Relaxed structures: amorphous Fe60B22Ti18

A learned potential made each cell by melting and quenching, and DFT then relaxed it at 0 K.

A cell of the glass, with its volume free (22 B, 60 Fe and 18 Ti atoms), relaxed in r2SCAN:
100
Lattice="10.3803 0 0 0 10.3803 0 0 0 10.3803" pbc="T T T"
Fe 7.329 1.519 0.022
Fe 4.901 6.965 0.101
Ti 0.828 0.687 0.295
Fe 7.29 6.412 0.331
Fe 0.592 8.491 0.438
Fe 4.451 9.566 0.512
Fe 9.673 4.968 0.727
B 9.304 7.076 0.653
Fe 9.404 2.423 0.758
Fe 4.826 4.573 0.833
Ti 7.25 3.927 0.899
Ti 2.047 5.357 0.858
Ti 4.899 1.854 1.25
Fe 2.584 2.772 1.499
B 0.629 3.634 1.678
Ti 2.965 7.889 1.734
Fe 6.567 0.036 1.764
Fe 2.677 0.256 1.757
Ti 8.347 8.653 2.007
B 6.114 5.569 2.088
Fe 8.817 0.787 2.297
B 7.089 2.041 2.286
Fe 0.277 7.054 2.319
Fe 5.779 7.618 2.254
Fe 0.712 1.783 2.681
B 0.29 5.051 2.662
Ti 8.26 6.017 2.866
Fe 4.387 9.565 2.918
Fe 9.205 3.499 2.976
Fe 4.131 5.209 2.955
Ti 0.75 9.479 2.961
B 3.921 3.005 3.083
Fe 6.073 3.702 3.311
B 6.3 9.266 3.364
Fe 1.854 3.93 3.622
Fe 2.2 6.381 3.708
B 4.203 7.227 3.656
B 7.241 7.913 3.895
Ti 5.384 1.125 3.982
Fe 6.097 6.137 4.219
Fe 7.831 2.097 4.285
Fe 9.438 8.247 4.267
Ti 2.442 1.183 4.391
Fe 2.869 8.689 4.384
Fe 9.906 0.843 4.505
Fe 7.768 9.935 4.481
Fe 10.084 5.762 4.598
B 0.977 7.549 4.752
Fe 3.876 3.483 5.049
Fe 10.274 3.359 5.104
Fe 7.775 4.45 5.152
B 6.122 2.825 5.358
Fe 4.084 6.093 5.437
Ti 5.286 8.515 5.367
B 5.67 4.489 5.627
Fe 0.932 9.455 5.555
B 1.842 3.014 5.669
Fe 7.978 7.237 5.74
Ti 1.724 5.303 6.114
Fe 6.694 0.783 6.257
Fe 0.786 1.237 6.501
Fe 3.079 10.291 6.541
Fe 4.615 1.796 6.571
Fe 8.73 2.176 6.58
Fe 10.311 7.43 6.589
Fe 2.528 7.846 6.584
Ti 9.078 9.778 6.586
Fe 6.37 6.007 6.863
B 5.102 10.198 7.045
Ti 9.121 5.199 7.136
Fe 4.232 4.514 7.376
Fe 2.667 2.697 7.474
Fe 0.435 3.343 7.544
Fe 6.499 8.723 7.515
Ti 6.719 3.169 7.634
Fe 4.414 6.876 7.905
B 1.342 7.078 7.992
Ti 1.056 9.414 8.347
Fe 7.729 0.289 8.355
B 4.597 2.592 8.412
B 1.38 1.463 8.461
Fe 1.981 5.191 8.506
Fe 4.009 9.177 8.526
Fe 9.725 1.39 8.696
Ti 8.673 7.837 8.693
B 6.431 7.002 8.79
Fe 5.5 0.794 8.881
Fe 8.751 3.573 9.144
B 0.096 4.647 9.135
Fe 5.914 5.026 9.116
B 3.784 5.522 9.449
Fe 3.129 1.049 9.492
Fe 0.146 6.576 9.466
Fe 2.661 7.429 9.521
Fe 3.478 3.537 9.72
B 5.667 2.936 9.754
Fe 1.097 3.073 9.942
Ti 6.556 8.946 10.069
B 2.485 9.451 10.206
Fe 8.989 10.019 10.378

A cell of the glass, with its volume free (22 B, 60 Fe and 18 Ti atoms), relaxed in r2SCAN:
100
Lattice="10.3591 0 0 0 10.3591 0 0 0 10.3591" pbc="T T T"
Fe 7.615 1.279 0.108
Fe 6.462 5.344 0.086
Fe 10.001 2.114 0.217
B 2.118 4.688 0.337
Ti 2.655 8.53 0.381
Fe 5.439 9.919 0.419
B 9.45 0.062 0.507
Fe 8.629 4.479 0.483
Fe 3.541 6.211 0.495
Ti 5.676 7.5 0.497
Fe 10.325 8.519 0.557
Fe 7.704 9.111 0.831
Fe 4.288 1.461 0.989
Fe 0.579 6.206 0.975
Fe 6.234 3.034 1.367
Ti 1.377 0.55 1.477
Fe 2.77 3.115 1.747
Ti 0.455 3.761 1.852
Ti 8.634 6.82 1.989
Fe 5 5.073 2.141
B 7.132 4.961 2.165
B 6.015 8.724 2.325
Fe 8.274 3.173 2.397
Fe 3.961 9.75 2.383
Fe 2.38 5.562 2.521
Fe 9.537 1.257 2.631
Fe 9.294 9.344 2.565
Ti 6.674 0.592 2.718
B 3.2 1.302 2.739
Ti 4.113 7.376 2.941
Ti 1.362 8.256 2.932
Fe 4.577 2.745 3.287
Fe 0.24 6.101 3.393
B 7.492 8.596 3.363
B 2.39 0.066 3.633
B 2.735 3.924 3.611
Fe 6.448 6.598 3.554
Fe 1.49 2.033 3.751
B 9.787 2.928 3.771
Fe 6.38 3.997 3.93
Ti 8.604 4.924 4.299
Fe 5.62 9.058 4.292
Fe 0.401 10.16 4.263
Fe 7.684 2.048 4.5
Fe 4.225 0.794 4.614
Fe 0.891 4.142 4.583
Fe 4.221 5.109 4.564
Ti 9.568 7.811 4.846
Fe 8.283 10.084 4.826
Fe 3.238 9.014 4.964
B 4.891 7.139 5.124
Ti 2.223 6.709 5.162
Fe 3.135 2.931 5.337
Fe 9.87 1.797 5.471
B 0.085 5.736 5.573
Fe 7.17 7.841 5.564
B 1.226 8.738 5.576
Fe 1.896 0.698 5.894
Fe 6.268 0.386 5.993
Fe 5.365 2.76 5.961
Fe 6.291 5.458 5.956
B 1.244 2.772 6.128
Fe 7.587 3.337 6.501
B 4.108 4.365 6.576
Fe 8.618 6.054 6.609
Fe 5.023 8.626 6.649
Fe 1.937 4.794 6.661
Fe 9.91 4.003 6.808
Fe 4.266 6.334 6.967
B 7.734 9.334 6.983
Ti 10.191 9.877 7.016
Fe 4.035 0.388 7.096
Fe 0.41 7.157 7.132
B 8.76 7.969 7.227
Fe 8.139 1.03 7.338
Fe 2.208 8.824 7.547
B 2.417 6.714 7.552
Ti 3.069 2.611 7.733
Fe 0.44 1.974 7.93
B 2.017 0.539 7.964
Fe 5.509 4.319 8.101
Ti 6.672 7.24 8.156
Fe 7.771 4.905 8.426
Ti 5.822 1.743 8.568
Fe 6.26 9.731 8.582
Fe 3.051 5.057 8.712
Fe 8.622 2.815 8.781
Fe 4.093 8.048 8.825
B 0.46 8.447 8.882
Fe 8.692 9.309 8.986
B 9.352 0.888 9.07
Ti 0.392 4.428 9.104
B 4.863 6.015 9.168
Fe 1.541 6.749 9.327
Fe 3.482 0.295 9.419
Ti 9.117 6.799 9.416
Fe 0.792 10.356 9.457
B 6.878 3.445 9.766
Fe 1.929 2.522 9.964
Ti 4.366 3.764 10.217

A cell of the glass, with its volume free (22 B, 60 Fe and 18 Ti atoms), relaxed in r2SCAN:
100
Lattice="10.3778 0 0 0 10.3778 0 0 0 10.3778" pbc="T T T"
Fe 9.435 2.533 0.115
Ti 2.82 1.076 0.184
B 5.174 7.482 0.237
Fe 5.307 5.278 0.275
Fe 5.462 0.825 0.412
Ti 7.129 3.214 0.585
Fe 9.515 9.001 0.758
Fe 1.81 9.005 0.901
Fe 0.436 6.804 0.96
Fe 1.414 2.946 1.516
Fe 4.404 2.574 1.591
B 6.036 6.83 1.562
Ti 6.209 9.144 1.59
Fe 2.268 5.518 1.8
B 3.838 9.805 1.835
Ti 10.314 0.816 1.872
Ti 8.57 7.217 1.955
Fe 3.952 7.606 2.018
B 2.139 0.075 2.192
Ti 9.894 4.485 2.167
Fe 7.118 5.206 2.158
Fe 7.222 1.218 2.277
B 1.882 7.47 2.333
B 3.036 3.632 2.501
Fe 6.104 3.266 2.948
Fe 8.422 9.648 2.902
Ti 4.485 5.372 2.99
Fe 0.458 8.84 3.057
Fe 4.889 0.817 3.212
Fe 2.522 1.655 3.343
B 4.782 9.024 3.325
Fe 6.531 7.388 3.504
Fe 8.315 3.231 3.593
B 8.776 1.23 3.731
Fe 0.223 2.401 3.712
Fe 0.286 6.491 3.701
Fe 2.773 9.345 3.789
Fe 1.817 4.41 3.869
Ti 8.295 5.723 4.242
Fe 2.532 6.841 4.219
B 9.935 0 4.283
Fe 4.153 3.138 4.36
Fe 6.5 9.6 4.458
Fe 6.06 4.839 4.784
Fe 8.833 8.261 4.82
B 4.503 9.696 4.912
B 8.336 0.065 4.996
Ti 6.685 1.831 4.979
Ti 4.704 7.335 5.145
Fe 10.096 4.183 5.229
Fe 1.268 0.515 5.307
Fe 3.827 1.161 5.594
Fe 1.916 2.858 5.637
Fe 9.301 1.916 5.745
Ti 0.854 8.261 5.822
Fe 3.7 4.913 5.857
Fe 1.43 5.662 6.002
Fe 7.033 7.096 6.143
Fe 9.516 6.302 6.25
B 9.678 10.12 6.163
Fe 7.729 4.377 6.384
Fe 3.04 9.43 6.376
Fe 5.418 9.095 6.726
B 5.741 5.311 6.752
Fe 5.611 3.091 6.869
B 7.749 2.377 7.038
B 3.525 2.827 7.015
Ti 7.487 0.007 7.058
B 0.503 2.557 7.081
Fe 3.021 6.973 7.206
B 0.676 10.084 7.274
Fe 2.046 1.217 7.628
Fe 1.831 4.129 7.808
B 7.204 8.279 7.918
Fe 9.521 1.193 8.017
Ti 4.52 0.803 8.141
Fe 9.419 8.736 8.065
Ti 9.339 3.845 8.211
Fe 4.179 4.69 8.245
Fe 8.245 6.499 8.193
B 3.969 8.793 8.165
Ti 0.547 6.454 8.356
Ti 5.364 6.964 8.388
Fe 1.947 8.932 8.5
B 3.127 2.677 8.746
Fe 6.732 4.661 8.68
Fe 7.017 1.879 8.829
Fe 6.036 9.41 9.183
Fe 1.01 2.454 9.32
Fe 0.448 0.034 9.608
Fe 5.033 2.888 9.577
B 0.496 8.246 9.79
B 9.364 7.319 9.871
Ti 2.941 6.675 9.972
Fe 7.272 7.526 10.084
Ti 8.115 0.232 10.184
Fe 0.692 4.652 10.228
Fe 3.972 9.103 10.206
Fe 8.71 5.368 10.332
Fe 2.978 3.961 10.37

A cell of the glass, with its volume free (22 B, 60 Fe and 18 Ti atoms), relaxed in r2SCAN:
100
Lattice="10.3895 0 0 0 10.3895 0 0 0 10.3895" pbc="T T T"
Fe 10.101 4.685 0.262
Fe 0.465 7.591 0.265
Fe 7.87 5.605 0.534
Fe 8.219 7.994 0.487
Ti 5.763 1.426 0.711
Fe 2.278 5.313 0.667
Fe 8.524 0.004 0.79
Fe 6.011 9.065 0.796
Fe 4.142 3.618 0.896
Fe 2.933 7.715 1.122
Fe 3.818 9.985 1.059
Ti 1.05 10.189 1.348
Ti 5.482 6.482 1.425
Fe 10.325 2.124 1.746
Fe 6.468 4.065 1.828
B 9.548 8.718 1.942
Fe 2.956 1.694 2.049
B 0.592 5.114 1.965
B 1.467 6.588 2.094
Fe 7.833 2.015 2.23
Fe 9.537 6.614 2.191
Fe 9.172 4.186 2.546
B 7.587 5.777 2.681
B 4.547 0.367 2.802
Fe 7.525 7.947 2.784
Fe 4.826 8.487 2.801
Fe 6.679 10.246 2.771
Fe 1.776 3.673 2.868
Fe 0.899 8.204 3.075
Fe 9.281 0.032 3.167
Fe 5.508 2.115 3.164
Fe 3.172 6.705 3.466
Ti 4.271 4.239 3.588
Ti 2.774 9.509 3.646
B 9.364 8.318 3.72
B 9.214 2.208 3.752
Fe 0.841 1.389 3.885
Fe 0.657 5.773 3.897
Fe 5.911 6.293 3.939
Ti 7.362 3.889 4.216
Fe 3.241 1.55 4.305
B 6.143 8.388 4.265
Fe 7.416 1.345 4.582
Fe 8.578 6.243 4.663
Fe 5.227 10.303 4.73
B 1.752 2.937 4.874
B 10.345 7.428 4.9
Fe 10.172 3.636 5.043
B 9.453 1.109 5.137
Fe 2.325 4.947 5.186
Ti 7.895 9.468 5.163
B 4.24 6.004 5.258
Fe 4.427 8.062 5.306
Ti 0.348 9.612 5.288
Ti 5.298 2.412 5.683
B 2.994 2.636 5.99
Fe 6.838 7.385 6.016
Ti 2.093 7.492 5.979
B 8.591 4.607 6.114
Fe 6.404 4.99 6.312
Ti 3.318 0.101 6.443
Fe 0.093 5.769 6.421
Ti 8.149 2.48 6.593
Fe 4.08 4.347 6.643
Ti 0.747 1.577 6.766
Fe 9.387 7.887 6.759
B 8.247 6.075 6.938
Fe 6.359 0.602 6.956
Fe 1.595 3.784 7.076
Fe 9.022 0.16 7.23
Fe 5.467 8.897 7.244
B 2.384 5.598 7.335
B 7.624 8.986 7.358
Ti 4.519 6.506 7.576
Fe 1.179 9.313 7.703
B 3.395 8.668 7.84
Fe 3.269 2.231 7.887
Fe 9.74 3.922 7.916
B 0.432 7.459 8.261
B 9.51 1.956 8.417
B 2.069 0.724 8.516
Ti 5.526 2.969 8.509
Fe 7.548 4.555 8.471
Ti 6.988 7.157 8.733
Fe 4.63 0.182 8.801
Fe 2.433 7.162 8.829
Fe 7.534 1.397 8.902
Fe 0.974 5.414 8.86
Fe 9.238 6.299 8.861
Fe 9.305 8.871 8.949
Fe 3.276 4.482 8.996
Fe 6.983 9.659 9.163
Fe 0.093 0.524 9.444
Ti 1.111 2.804 9.578
Fe 4.607 8.165 9.574
Fe 2.405 9.476 9.69
Fe 5.593 5.09 9.822
B 3.844 6.281 10.048
Fe 3.224 1.616 10.13
Ti 8.448 2.986 10.384
